Relaxed crystal structures

SbAsSe4 (P-3m1), relaxed in r2SCAN+rVV10:
{"group": "P-3m1", "cell": {"a": 3.731, "c": 12.293}, "sites": [["Sb", "1a", 0, 0, 0], ["As", "1b", 0, 0, 0.5], ["Se", "2d", "1/3", "2/3", 0.1386], ["Se", "2d", "1/3", "2/3", 0.625]]}

SbAsSe4 (Cm), relaxed in r2SCAN+rVV10:
{"group": "Cm", "cell": {"a": 14.334, "b": 3.963, "c": 5.725, "beta": 110.18}, "sites": [["Sb", "2a", 0.1046, 0, 0.268], ["As", "2a", 0.8914, 0.5, 0.8126], ["Se", "2a", 0.0196, 0, 0.7898], ["Se", "2a", 0.9589, 0.5, 0.2552], ["Se", "2a", 0.2421, 0.5, 0.2224], ["Se", "2a", 0.7569, 0, 0.8234]]}

SbAsSe4 (P1), relaxed in r2SCAN+rVV10:
{"group": "P1", "cell": {"a": 7.296, "b": 4.168, "c": 5.709, "alpha": 88.85, "beta": 109.47, "gamma": 106.06}, "sites": [["Sb", "1a", 0.1046, 0.06, 0.268], ["As", "1a", 0.6835, 0.4046, 0.8154], ["Se", "1a", 0.385, 0.6299, 0.228], ["Se", "1a", 0.4019, 0.6416, 0.8232], ["Se", "1a", 0.8107, 0.3579, 0.2536], ["Se", "1a", 0.9465, 0.9148, 0.7925]]}

SbAsSe4 (Cm), relaxed in r2SCAN+rVV10:
{"group": "Cm", "cell": {"a": 15.272, "b": 3.955, "c": 5.812, "beta": 110.12}, "sites": [["Sb", "2a", 0.9302, 0, 0.14], ["As", "2a", 0.1187, 0.5, 1.0017], ["Se", "2a", 0.9928, 0, 0.7805], ["Se", "2a", 0.0721, 0.5, 0.3536], ["Se", "2a", 0.7987, 0.5, 0.8781], ["Se", "2a", 0.2434, 0, 0.2143]]}

SbAsSe4 (C2/m), relaxed in r2SCAN+rVV10:
{"group": "C2/m", "cell": {"a": 14.949, "b": 3.958, "c": 12.435, "beta": 121.09}, "sites": [["Sb", "4i", 0.3808, 0, 0.1168], ["As", "4i", 0.3276, 0, 0.4542], ["Se", "4i", 0.7424, 0, 0.1243], ["Se", "4i", 1.0138, 0, 0.1017], ["Se", "4i", 0.6825, 0, 0.3606], ["Se", "4i", 0.0265, 0, 0.4257]]}

SbSe2 (C2/m), relaxed in r2SCAN+rVV10:
{"group": "C2/m", "cell": {"a": 15.378, "b": 4.067, "c": 12.565, "beta": 121.89}, "sites": [["Sb", "4i", 0.3796, 0, 0.1116], ["Sb", "4i", 0.3224, 0, 0.435], ["Se", "4i", 0.7493, 0, 0.1271], ["Se", "4i", 1.0081, 0, 0.0983], ["Se", "4i", 0.6732, 0, 0.3559], ["Se", "4i", 0.0256, 0, 0.4264]]}

SbAsSe4 (P1), relaxed in r2SCAN+rVV10:
{"group": "P1", "cell": {"a": 8.143, "b": 4.053, "c": 5.85, "alpha": 108.22, "beta": 115.09, "gamma": 75.53}, "sites": [["Sb", "1a", 0.9302, 0.05, 0.14], ["As", "1a", 0.27, 0.3269, 0.9265], ["Se", "1a", 0.0035, 0.7526, 0.7254], ["Se", "1a", 0.214, 0.4573, 0.3173], ["Se", "1a", 0.522, 0.689, 0.166], ["Se", "1a", 0.6712, 0.515, 0.8675]]}

SbSe2 (C2/m), relaxed in r2SCAN+rVV10:
{"group": "C2/m", "cell": {"a": 11.285, "b": 4.031, "c": 7.95, "beta": 109.72}, "sites": [["Sb", "4i", 0.1056, 0, 0.3264], ["Se", "4i", 0.3463, 0, 0.3961], ["Se", "4i", 0.389, 0, 0.927]]}

SbAsSe4 (C2), relaxed in r2SCAN+rVV10:
{"group": "C2", "cell": {"a": 15.851, "b": 4.09, "c": 12.219, "beta": 125.45}, "sites": [["Sb", "4c", 0.1861, 0.02, 0.0735], ["As", "4c", 0.1303, 0.1712, 0.4353], ["Se", "4c", 0.8386, 0.9969, 0.1553], ["Se", "4c", 0.4698, 0.9925, 0.0688], ["Se", "4c", 0.7053, 1.0605, 0.3547], ["Se", "4c", 0.4092, 1.0516, 0.4407]]}

SbAsSe4 (C2), relaxed in r2SCAN+rVV10:
{"group": "C2", "cell": {"a": 15.855, "b": 4.1, "c": 11.983, "beta": 123.85}, "sites": [["As", "4c", 0.1857, 0.085, 0.0613], ["Sb", "4c", 0.1209, 0.0414, 0.4238], ["Se", "4c", 0.8305, 0.9687, 0.1465], ["Se", "4c", 0.4645, 0.9538, 0.0645], ["Se", "4c", 0.706, 1.0158, 0.346], ["Se", "4c", 0.4104, 1.0153, 0.4351]]}

SbAsSe4 (P1), relaxed in r2SCAN+rVV10:
{"group": "P1", "cell": {"a": 8.217, "b": 4.115, "c": 12.002, "alpha": 88.62, "beta": 122.59, "gamma": 105.08}, "sites": [["Sb", "1a", 0.372, 0.216, 0.0735], ["As", "1a", 0.6425, 0.8988, 0.9455], ["Se", "1a", 0.6765, 0.8197, 0.1557], ["Se", "1a", 0.3564, 0.1419, 0.8545], ["Se", "1a", 0.9375, 0.4193, 0.0683], ["Se", "1a", 0.0666, 0.5093, 0.9311], ["Sb", "1a", 0.224, 0.1752, 0.4286], ["As", "1a", 0.7147, 0.9733, 0.5615], ["Se", "1a", 0.4008, 0.7255, 0.3514], ["Se", "1a", 0.5737, 0.2746, 0.6511], ["Se", "1a", 0.7962, 0.4061, 0.4374], ["Se", "1a", 0.1523, 0.5772, 0.5657]]}

SbAsSe4 (C2/m), relaxed in r2SCAN+rVV10:
{"group": "C2/m", "cell": {"a": 12.28, "b": 8.389, "c": 6.539, "beta": 91.14}, "sites": [["Sb", "4g", 0, 0.2421, 0], ["As", "4i", 0.2056, 0, 0.8054], ["Se", "4i", 0.1442, 0, 0.1539], ["Se", "4i", 0.3957, 0, 0.7515], ["Se", "8j", 0.1356, 0.2281, 0.6551]]}

SbPSe4 (C2/m), relaxed in r2SCAN+rVV10:
{"group": "C2/m", "cell": {"a": 12.019, "b": 8.441, "c": 6.59, "beta": 91.74}, "sites": [["Sb", "4g", 0, 0.2402, 0], ["P", "4i", 0.2025, 0, 0.8015], ["Se", "4i", 0.1518, 0, 0.1331], ["Se", "4i", 0.386, 0, 0.7607], ["Se", "8j", 0.136, 0.2154, 0.6597]]}

SbAsSe4 (P21/c), relaxed in r2SCAN+rVV10:
{"group": "P2_1/a", "cell": {"a": 15.859, "b": 4.096, "c": 12.241, "beta": 127}, "sites": [["Sb", "4e", 0.1907, 0.0807, 0.0775], ["As", "4e", 0.128, 0.2455, 0.4284], ["Se", "4e", 0.3439, 0.5578, 0.1582], ["Se", "4e", 0.4697, 1.0533, 0.0663], ["Se", "4e", 0.2062, 0.6245, 0.3534], ["Se", "4e", 0.4149, 1.1193, 0.4524]]}

SbAsSe4 (P21), relaxed in r2SCAN+rVV10:
{"group": "P2_1", "cell": {"a": 15.907, "b": 4.1, "c": 12.086, "beta": 125.29}, "sites": [["Sb", "2a", 0.938, 0.0082, 0.0767], ["Se", "2a", 0.0891, 0.4758, 0.1562], ["Se", "2a", 0.2218, -0.0333, 0.0673], ["As", "2a", 0.4365, 0.6744, 0.06], ["Se", "2a", 0.5832, 1.0589, 0.1487], ["Se", "2a", 0.7127, 0.5462, 0.0638], ["Sb", "2a", 0.8663, 0.02, 0.415], ["Se", "2a", 0.9586, 0.5082, 0.3483], ["Se", "2a", 0.17, 0.0079, 0.4501], ["As", "2a", 0.3836, 0.7636, 0.4377], ["Se", "2a", 0.4542, 0.1433, 0.3511], ["Se", "2a", 0.6531, 0.6357, 0.4353]]}

AsSe2 (P21), relaxed in r2SCAN+rVV10:
{"group": "P2_1", "cell": {"a": 15.526, "b": 4.131, "c": 11.995, "beta": 125.77}, "sites": [["As", "2a", 0.9337, 0.0082, 0.0562], ["Se", "2a", 0.0842, 0.3946, 0.1528], ["Se", "2a", 0.2189, -0.1082, 0.0749], ["As", "2a", 0.4398, 0.5966, 0.0654], ["Se", "2a", 0.5895, 0.9732, 0.1501], ["Se", "2a", 0.7148, 0.4633, 0.0571], ["As", "2a", 0.8781, -0.2575, 0.4284], ["Se", "2a", 0.9592, 0.3656, 0.3532], ["Se", "2a", 0.1654, -0.1297, 0.4515], ["As", "2a", 0.3799, 0.7342, 0.4322], ["Se", "2a", 0.4565, 0.105, 0.3505], ["Se", "2a", 0.6625, 0.6078, 0.447]]}
